Relaxed surfaces of CoGa3B4O12 (R-3)

Miller indices refer to the conventional cell with roughly a = 4.5 Å, c = 28.1 Å. A slab's termination, or an adsorbate's site, needn't be the most stable one. Unless it was free, the lattice is the bulk crystal's, which may come from another functional.

A (10-11) slab (16 B, 4 Co, 12 Ga and 48 O atoms), relaxed in r2SCAN with the first 23 atoms held:
80
Lattice="9.0854 0 0 -2.2714 9.4738 0 0 0 21.8125" pbc="T T F"
O -0.713 8.785 5.984
O 7.07 0.349 6.146
O 5.594 5.437 6.125
O 0.871 5.717 6.122
Co 6.705 9.448 6.067
O 3.528 3.664 6.186
O 7.625 3.98 6.245
B 6.834 5.17 6.547
B 1.706 6.596 6.596
O 0.597 1.471 6.937
Ga 6.652 2.465 6.871
Ga 2.359 2.59 6.924
O 5.082 1.518 6.984
O 1.246 7.978 7.025
B -0.069 8.496 7.127
O 2.938 6.423 7.209
O 5.939 8.327 7.22
B 4.686 8.976 7.259
Ga 4.316 4.922 7.354
O 7.532 6.078 7.367
Ga -0.007 5.031 7.672
O 1.511 3.848 8.018
O 6.028 3.793 8.093
O 3.122 1.349 8.204
B 0.01 1.523 8.234
B 4.517 1.479 8.182
O 7.72 1.554 8.291
O 3.832 8.866 8.321
O -0.689 8.638 8.36
Ga 6.832 7.34 8.629
O 5.189 6.336 8.837
Ga 2.384 7.5 8.753
O 0.759 6.298 8.954
O 3.548 3.997 9.143
B 2.169 3.98 9.246
B 6.721 4.023 9.234
O 8.116 4.014 9.179
O 0.733 1.571 9.372
O 5.155 1.655 9.423
Co 2.25 0.435 9.61
Co 6.762 0.64 9.69
O 1.555 8.816 9.914
O 5.995 8.925 9.902
B 0.039 6.433 10.103
O -1.336 6.518 10.111
B 4.617 6.496 10.053
O 3.271 6.621 10.234
O 1.572 3.999 10.429
O 6.046 4.217 10.408
Ga 4.382 3.026 10.556
Ga -0.09 3.205 10.704
O 7.428 1.905 11.005
O -0.961 8.981 10.953
B 6.764 9.008 10.999
O 2.914 1.589 11.11
B 2.217 8.965 11.134
O 3.605 9.235 11.121
O 5.385 6.698 11.211
O 0.718 6.471 11.292
Ga 6.833 5.552 11.767
O -0.682 4.527 11.948
B 1.991 1.445 12.113
O 0.78 2.146 12.138
O 3.848 4.126 12.143
B 6.784 2.028 12.239
O 5.47 2.539 12.302
Ga 4.53 8.035 12.259
O 1.695 8.748 12.335
O 6.206 9.034 12.307
Ga 2.761 5.677 12.433
B 0.138 5.62 12.475
Ga -0.024 8.188 12.473
B 5.106 3.881 12.715
O -0.899 6.649 12.976
O 1.85 0.534 13.192
O 5.928 4.761 13.221
Co -0.032 1.024 13.266
O 1.228 5.274 13.256
O 3.633 6.983 13.328
O 7.403 1.679 13.387
